Relaxed point defects in TiSi5O12 (P2)

Each is one defect in a periodic cell, named by the atoms that it adds and removes. Nearby atoms may have rearranged, and its site needn't be the most stable one. Unless it was free, the lattice is the bulk crystal's, which may come from another functional.

One interstitial H atom (HO48Si20Ti4, charge +1), loosely relaxed in r2SCAN:
73
Lattice="-8.9279 0 5.4291 -8.9807 0 -5.6064 0.0264 -9.8193 5.5177" pbc="T T T"
O -11.693 -2.193 -2.54
Si -11.465 -3.685 -1.96
Si -6.731 -1.161 -1.909
O -8.176 -1.699 -1.427
O -8.089 -6.564 -1.321
O -10.257 -3.733 -0.885
O -14.564 -1.028 -0.809
O -5.696 -1.15 -0.664
Ti -8.97 -2.694 -0.15
Ti -8.946 -7.627 -0.135
Si -13.43 -0.166 -0.042
Si -4.525 -0.241 -0.017
O -12.387 -6.173 0.515
O -7.693 -8.598 0.731
O -7.64 -3.556 0.728
O -12.42 -1.2 0.693
O -3.47 -1.229 0.692
O -14.045 -4.18 1.041
O -9.807 -1.591 1
O -9.811 -6.613 1.081
O -5.068 -4.067 1.077
O -0.957 -1.784 1.1
Si -11.246 -6.153 1.661
Si -15.376 -3.578 1.72
Si -11.182 -1.184 1.743
Si -6.513 -8.519 1.834
Si -6.405 -3.491 1.766
Si -2.311 -1.248 1.813
O -11.084 -4.633 2.179
O -11.041 -9.568 2.281
O -15.116 -6.964 2.298
O -15.107 -2.095 2.308
O -2.088 -4.628 2.392
O -6.166 -2.015 2.381
O -6.437 -7.012 2.46
O -11.656 -7.101 2.916
O -15.857 -4.519 2.941
O -6.801 -4.433 3.033
O -11.414 -2.181 3.012
O -6.881 -9.466 3.084
O -2.782 -7.092 3.09
Si -11.384 -8.583 3.509
Si -15.621 -6.009 3.515
Si -11.255 -3.72 3.49
Si -2.49 -8.594 3.636
Si -6.713 -5.919 3.596
Si -6.664 -1.058 3.596
H -8.884 -5.296 4.228
O -8.085 -1.582 4.178
O -3.817 -9.182 4.327
O -8.278 -6.132 4.251
O -12.549 -4.159 4.334
O -3.843 -4.232 4.326
O -12.638 -9.077 4.375
O -9.881 -3.945 4.389
O -10.065 -8.542 4.481
O -1.254 -8.608 4.681
O -14.5 -5.944 4.676
O -5.686 -6.033 4.824
Ti -8.881 -2.682 5.35
Si -13.361 -5.062 5.399
Ti -8.959 -7.559 5.456
Si -4.485 -5.149 5.49
O -12.363 -6.108 6.127
O -7.561 -8.4 6.165
O -7.579 -3.562 6.206
O -14.054 -8.979 6.578
O -5.066 -9.031 6.618
O -9.847 -6.653 6.68
Si -6.389 -8.445 7.312
Si -11.266 -6.127 7.305
O -10.997 -9.488 7.789
O -6.872 -9.39 8.528

One interstitial H atom (HO48Si20Ti4, atomic moments summing to 0.9 μB), loosely relaxed in r2SCAN:
73
Lattice="-8.9279 0 5.4291 -8.9807 0 -5.6064 0.0264 -9.8193 5.5177" pbc="T T T"
O -11.707 -2.177 -2.557
Si -11.48 -3.673 -1.975
Si -6.725 -1.143 -1.902
O -8.171 -1.684 -1.427
O -8.062 -6.558 -1.301
O -10.271 -3.7 -0.892
O -14.576 -1.12 -0.732
O -5.688 -1.12 -0.664
Ti -8.974 -2.675 -0.153
Ti -8.953 -7.607 -0.131
Si -13.449 -0.175 -0.053
Si -4.501 -0.23 -0.014
O -12.401 -6.158 0.493
O -3.456 -1.293 0.612
O -7.71 -8.585 0.744
O -7.639 -3.525 0.729
O -12.413 -1.177 0.69
O -14.042 -4.167 1.041
O -9.814 -1.591 1.013
O -9.844 -6.603 1.076
O -5.072 -4.056 1.084
O -0.95 -1.774 1.1
Si -11.282 -6.158 1.663
Si -15.373 -3.576 1.731
Si -11.185 -1.168 1.746
Si -6.516 -8.499 1.833
Si -6.406 -3.485 1.776
Si -2.335 -1.254 1.773
O -11.149 -9.553 2.178
O -11.116 -4.638 2.192
O -15.054 -6.974 2.326
O -15.104 -2.094 2.324
O -2.107 -4.602 2.384
O -6.158 -2.013 2.4
O -6.438 -6.996 2.457
O -11.727 -7.115 2.891
O -15.837 -4.524 2.952
O -6.811 -4.428 3.032
O -11.441 -2.174 3.003
O -6.871 -9.458 3.075
O -2.745 -7.058 3.084
Si -11.442 -8.613 3.464
Si -15.593 -6.019 3.521
Si -11.279 -3.711 3.495
Si -2.48 -8.556 3.628
Si -6.772 -5.919 3.604
Si -6.639 -1.073 3.637
O -8.31 -6.133 4.21
H -8.886 -5.314 4.242
O -8.085 -1.582 4.179
O -3.802 -9.152 4.336
O -12.727 -9.117 4.303
O -3.856 -4.2 4.331
O -10.147 -8.665 4.386
O -12.563 -4.148 4.35
O -9.904 -3.892 4.393
O -1.244 -8.601 4.677
O -14.489 -5.942 4.699
O -5.71 -6.01 4.815
Ti -8.927 -7.75 5.414
Si -13.347 -5.067 5.427
Ti -8.882 -2.684 5.352
Si -4.506 -5.137 5.474
O -12.352 -6.1 6.151
O -7.573 -3.535 6.215
O -7.472 -8.526 6.258
O -14.068 -8.974 6.559
O -4.971 -9.06 6.684
O -9.783 -6.571 6.656
Si -11.167 -6.122 7.267
Si -6.323 -8.473 7.355
O -10.996 -9.481 7.798
O -6.739 -9.376 8.642

One interstitial H atom (HO96Si40Ti8, charge -1), relaxed in r2SCAN:
145
Lattice="-8.9543 -9.8193 -0.0886 8.9543 -9.8193 0.0886 -8.9015 0 10.9468" pbc="T T T"
Si -4.423 -5.079 -0.039
Si 4.466 -5.117 0.044
Ti -0.154 -7.451 0.143
O -3.365 -15.901 0.618
O -3.281 -6.011 0.572
O -3.356 -10.976 0.667
O 5.54 -10.959 0.744
O -7.655 -8.548 0.732
O 1.286 -13.47 0.823
O 1.344 -3.571 0.823
H -1.798 -7.645 0.935
O 1.133 -8.461 0.959
O -5.08 -13.977 1.119
O 3.732 -9.056 1.14
O -5.092 -9.039 1.079
O -0.837 -16.391 1.209
O 3.854 -13.95 1.18
O -0.834 -11.503 1.23
O -0.463 -5.965 1.21
O -0.871 -1.665 1.187
Si -2.043 -6.154 1.674
Si -2.263 -15.912 1.802
Si -6.419 -13.415 1.822
Si -2.247 -11.005 1.843
Si -6.433 -8.511 1.796
Si -2.283 -1.185 1.813
Si 2.512 -13.424 1.887
Si 2.429 -8.491 1.911
O -2.201 -4.608 2.32
O -2.091 -19.318 2.363
O -2.084 -14.414 2.365
O -6.151 -11.93 2.417
O -6.202 -7.019 2.383
O 2.725 -11.924 2.467
O -2.06 -9.538 2.451
O 2.772 -7.022 2.508
O -2.725 -16.882 3.018
O -2.721 -11.988 3.041
O -6.841 -9.458 3.039
O -2.727 -2.151 3.033
O -6.833 -14.358 3.068
O 2.122 -14.366 3.142
O -2.475 -7.006 3.051
O 2.097 -9.455 3.171
Si -2.473 -18.369 3.611
Si -2.472 -13.474 3.619
Si -6.648 -10.953 3.614
Si -2.4 -8.502 3.637
Si -6.664 -6.052 3.603
Si -2.486 -3.676 3.566
Si 2.262 -10.967 3.695
Si 2.266 -6.049 3.701
O -8.058 -11.466 4.211
O -8.089 -6.544 4.186
O -3.808 -18.91 4.335
O -3.819 -14.003 4.327
O 0.846 -11.479 4.286
O -3.787 -8.954 4.347
O 0.844 -6.55 4.282
O -3.805 -4.13 4.389
O -10.197 -8.559 4.576
O -1.224 -3.682 4.608
O -1.251 -13.499 4.685
O -1.21 -8.624 4.744
O -5.604 -15.873 4.82
O -5.541 -10.891 4.79
O -5.57 -6.052 4.793
O 3.36 -10.974 4.883
Ti -8.932 -12.533 5.385
Ti -8.924 -7.579 5.412
Si -4.466 -14.937 5.477
Ti 0.019 -12.508 5.516
Si -4.435 -9.927 5.466
Ti 0.035 -7.581 5.524
Si -4.458 -5.105 5.491
Si -4.462 -0.223 5.47
O -12.326 -11.032 6.045
O -3.351 -15.901 6.135
O -3.328 -10.906 6.124
O -3.359 -6.079 6.17
O -7.658 -13.494 6.252
O -7.643 -8.533 6.254
O -7.654 -3.634 6.281
O 1.33 -8.517 6.372
O -5.079 -18.897 6.615
O -5.087 -13.968 6.614
O -9.794 -11.511 6.603
O -5.082 -8.997 6.621
O -9.769 -6.53 6.608
O -5.109 -4.175 6.646
O -0.815 -11.452 6.717
O -0.823 -6.556 6.742
Si -11.202 -11 7.212
Si -11.192 -6.069 7.224
Si -6.4 -18.328 7.342
Si -6.439 -13.438 7.317
Si -2.231 -10.948 7.31
Si -6.436 -8.485 7.34
Si -2.242 -6.07 7.339
Si -6.44 -3.614 7.361
O -11.055 -9.48 7.709
O -11.02 -14.381 7.787
O -2.087 -14.373 7.846
O -6.142 -16.841 7.932
O -6.209 -11.937 7.879
O -2.056 -9.453 7.883
O -6.225 -6.998 7.935
O -6.187 -2.114 7.924
O -11.648 -7.046 8.426
O -11.644 -11.946 8.461
O -2.709 -11.928 8.509
O -6.8 -19.272 8.59
O -6.811 -14.372 8.58
O -6.809 -9.468 8.562
O -2.692 -7.024 8.574
O -6.845 -4.537 8.616
Si -11.407 -13.44 9.042
Si -11.314 -8.533 9.004
Si -6.609 -15.868 9.148
Si -2.455 -13.418 9.097
Si -6.657 -10.972 9.105
Si -2.449 -8.522 9.143
Si -6.627 -1.138 9.146
Si -6.723 -6.056 9.176
O -8.036 -16.364 9.73
O -8.07 -11.472 9.71
O -12.743 -13.985 9.761
O -3.796 -13.927 9.828
O -12.633 -9.071 9.781
O -8.123 -6.537 9.756
O -8.047 -1.611 9.754
O -3.783 -9.062 9.865
O -9.996 -8.555 9.896
O -10.163 -3.614 10.037
O -10.181 -13.475 10.102
O -14.45 -10.941 10.213
O -1.214 -8.554 10.191
O -5.509 -15.849 10.328
O -5.543 -10.982 10.278
O -5.569 -6.049 10.326
Ti -8.885 -17.408 10.932
Ti -8.898 -12.505 10.934
Si -13.327 -9.996 10.9
Ti -8.894 -2.692 10.936
Si -4.465 -10.009 10.989
